Relaxed structures: Im-3m Li(100) on Fd-3m HfW2(100)

9 cells of Li(100) on 4 of HfW2(100), with [010] along [011]; the film is strained by +2.6% and +2.6% in the plane and −3.5% along its normal. The learned potential PET-MAD placed the film on the substrate, for up to three pairs of terminations. DFT then relaxed up to 6 Å on each side of the interface, with the rest of the substrate held and the rest of the film rigid, and the same atoms of each slab alone.

The interface (Hf28Li63W56), relaxed in r2SCAN+rVV10:
147
Lattice="10.6888 0 0 0 10.6888 0 0 0 38.4" pbc="T T F"
Hf 0.011 2.675 7.665
Hf 5.356 2.675 7.665
Hf 0.011 8.019 7.665
Hf 5.356 8.019 7.665
W 2.678 1.325 8.384
W 8.022 1.325 8.384
W 2.682 4.025 8.382
W 8.027 4.025 8.382
W 2.678 6.67 8.384
W 8.022 6.67 8.384
W 2.682 9.369 8.382
W 8.027 9.369 8.382
Hf 0.005 -0.001 9.32
Hf 5.35 -0.001 9.32
Hf 0.005 5.343 9.32
Hf 5.35 5.343 9.32
W 1.34 2.674 10.249
W 4.011 2.673 10.248
W 6.684 2.674 10.249
W 9.356 2.673 10.248
W 1.34 8.018 10.249
W 4.011 8.017 10.248
W 6.684 8.018 10.249
W 9.356 8.017 10.248
Hf 2.674 -0.001 11.179
Hf 8.018 -0.001 11.179
Hf 2.674 5.344 11.179
Hf 8.018 5.344 11.179
W 0.002 1.332 12.136
W 5.346 1.332 12.136
W 0.001 4.011 12.136
W 5.346 4.011 12.136
W 0.002 6.677 12.136
W 5.346 6.677 12.136
W 0.001 9.355 12.136
W 5.346 9.355 12.136
Hf 2.672 2.672 13.083
Hf 8.017 2.672 13.083
Hf 2.672 8.017 13.083
Hf 8.017 8.017 13.083
W 1.336 0 14.027
W 4.008 0 14.027
W 6.68 0 14.027
W 9.353 0 14.027
W 1.336 5.344 14.027
W 4.008 5.344 14.027
W 6.68 5.344 14.027
W 9.353 5.344 14.027
Hf 0.003 2.671 14.967
Hf 5.341 2.671 14.966
Hf 0.003 8.018 14.966
Hf 5.341 8.018 14.968
W 2.672 1.335 15.928
W 8.016 1.335 15.918
W 2.672 4.003 15.923
W 8.016 4.004 15.915
W 2.672 6.686 15.923
W 8.017 6.685 15.915
W 2.672 9.353 15.928
W 8.017 9.353 15.918
Hf 0.004 -0.001 16.844
Hf 5.34 0.001 16.844
Hf 0.003 5.344 16.829
Hf 5.34 5.345 16.829
W 1.342 2.665 17.835
W 4.004 2.667 17.834
W 6.678 2.666 17.812
W 9.352 2.663 17.814
W 1.339 8.022 17.834
W 4.002 8.024 17.837
W 6.68 8.025 17.814
W 9.354 8.024 17.813
Hf 2.672 0 18.735
Hf 8.016 0 18.705
Hf 2.671 5.345 18.7
Hf 8.015 5.343 18.679
W 5.344 4.084 19.612
W 10.682 4.076 19.611
W 5.35 6.612 19.613
W 10.684 6.604 19.612
W 10.677 9.436 19.648
W 5.355 1.252 19.651
W 10.677 1.253 19.651
W 5.353 9.436 19.651
Li 8.018 2.64 20.295
Li 8.017 8.045 20.296
Li 2.664 2.668 20.427
Li 2.67 8.019 20.426
Li 6.739 5.345 21.597
Li 9.286 5.329 21.596
Li 1.368 5.318 21.733
Li 3.969 5.372 21.735
Li 6.736 10.676 21.847
Li 9.281 10.685 21.831
Li 1.293 10.683 21.914
Li 4.032 10.683 21.907
Li 0.267 2.825 22.257
Li 5.006 2.849 22.264
Li 0.298 7.835 22.262
Li 5.051 7.864 22.252
Li 7.968 3.057 22.833
Li 8.01 7.609 22.834
Li 2.663 8.766 24.045
Li 2.641 1.895 24.052
Li 2.648 5.328 24.332
Li 6.145 5.34 24.254
Li 9.835 5.328 24.256
Li 6.189 1.541 24.403
Li 9.771 1.555 24.413
Li 6.212 9.108 24.422
Li 9.785 9.124 24.402
Li 0.865 3.551 25.895
Li 4.428 3.551 25.895
Li 7.991 3.551 25.895
Li 0.865 7.114 25.895
Li 4.428 7.114 25.895
Li 7.991 7.114 25.895
Li 0.865 10.677 25.895
Li 4.428 10.677 25.895
Li 7.991 10.677 25.895
Li 2.647 1.773 27.524
Li 6.209 1.773 27.524
Li 9.772 1.773 27.524
Li 2.647 5.336 27.524
Li 6.209 5.336 27.524
Li 9.772 5.336 27.524
Li 2.647 8.899 27.524
Li 6.209 8.899 27.524
Li 9.772 8.899 27.524
Li 0.867 0 29.121
Li 4.43 0 29.121
Li 7.993 0 29.121
Li 0.867 3.562 29.121
Li 4.43 3.562 29.121
Li 7.993 3.562 29.121
Li 0.867 7.125 29.121
Li 4.43 7.125 29.121
Li 7.993 7.125 29.121
Li 2.648 1.783 30.899
Li 6.211 1.783 30.899
Li 9.774 1.783 30.899
Li 2.648 5.346 30.899
Li 6.211 5.346 30.899
Li 9.774 5.346 30.899
Li 2.648 8.909 30.899
Li 6.211 8.909 30.899
Li 9.774 8.909 30.899

The strained slab of Im-3m Li(100) alone (Li63), relaxed in r2SCAN+rVV10:
63
Lattice="10.6888 0 0 0 10.6888 0 0 0 23.04" pbc="T T F"
Li 2.645 1.775 6.417
Li 6.208 1.775 6.417
Li 9.771 1.775 6.417
Li 2.645 5.338 6.417
Li 6.208 5.338 6.417
Li 9.771 5.338 6.417
Li 2.645 8.901 6.417
Li 6.208 8.901 6.417
Li 9.771 8.901 6.417
Li 0.863 3.554 8.223
Li 4.426 3.554 8.223
Li 7.989 3.554 8.223
Li 0.863 7.117 8.223
Li 4.426 7.117 8.223
Li 7.989 7.117 8.223
Li 0.863 10.68 8.223
Li 4.426 10.68 8.223
Li 7.989 10.68 8.223
Li 2.644 1.769 9.908
Li 6.207 1.769 9.908
Li 9.77 1.769 9.908
Li 2.644 5.332 9.908
Li 6.207 5.332 9.908
Li 9.77 5.332 9.908
Li 2.644 8.895 9.908
Li 6.207 8.895 9.908
Li 9.77 8.895 9.908
Li 0.863 3.547 11.522
Li 4.426 3.547 11.522
Li 7.989 3.547 11.522
Li 0.863 7.11 11.522
Li 4.426 7.11 11.522
Li 7.989 7.11 11.522
Li 0.863 10.673 11.522
Li 4.426 10.673 11.522
Li 7.989 10.673 11.522
Li 2.644 1.769 13.151
Li 6.207 1.769 13.151
Li 9.77 1.769 13.151
Li 2.644 5.332 13.151
Li 6.207 5.332 13.151
Li 9.77 5.332 13.151
Li 2.644 8.895 13.151
Li 6.207 8.895 13.151
Li 9.77 8.895 13.151
Li 0.865 3.558 14.748
Li 4.428 3.558 14.748
Li 7.991 3.558 14.748
Li 0.865 7.121 14.748
Li 4.428 7.121 14.748
Li 7.991 7.121 14.748
Li 0.865 10.684 14.748
Li 4.428 10.684 14.748
Li 7.991 10.684 14.748
Li 2.646 1.779 16.526
Li 6.209 1.779 16.526
Li 9.772 1.779 16.526
Li 2.646 5.342 16.526
Li 6.209 5.342 16.526
Li 9.772 5.342 16.526
Li 2.646 8.905 16.526
Li 6.209 8.905 16.526
Li 9.772 8.905 16.526
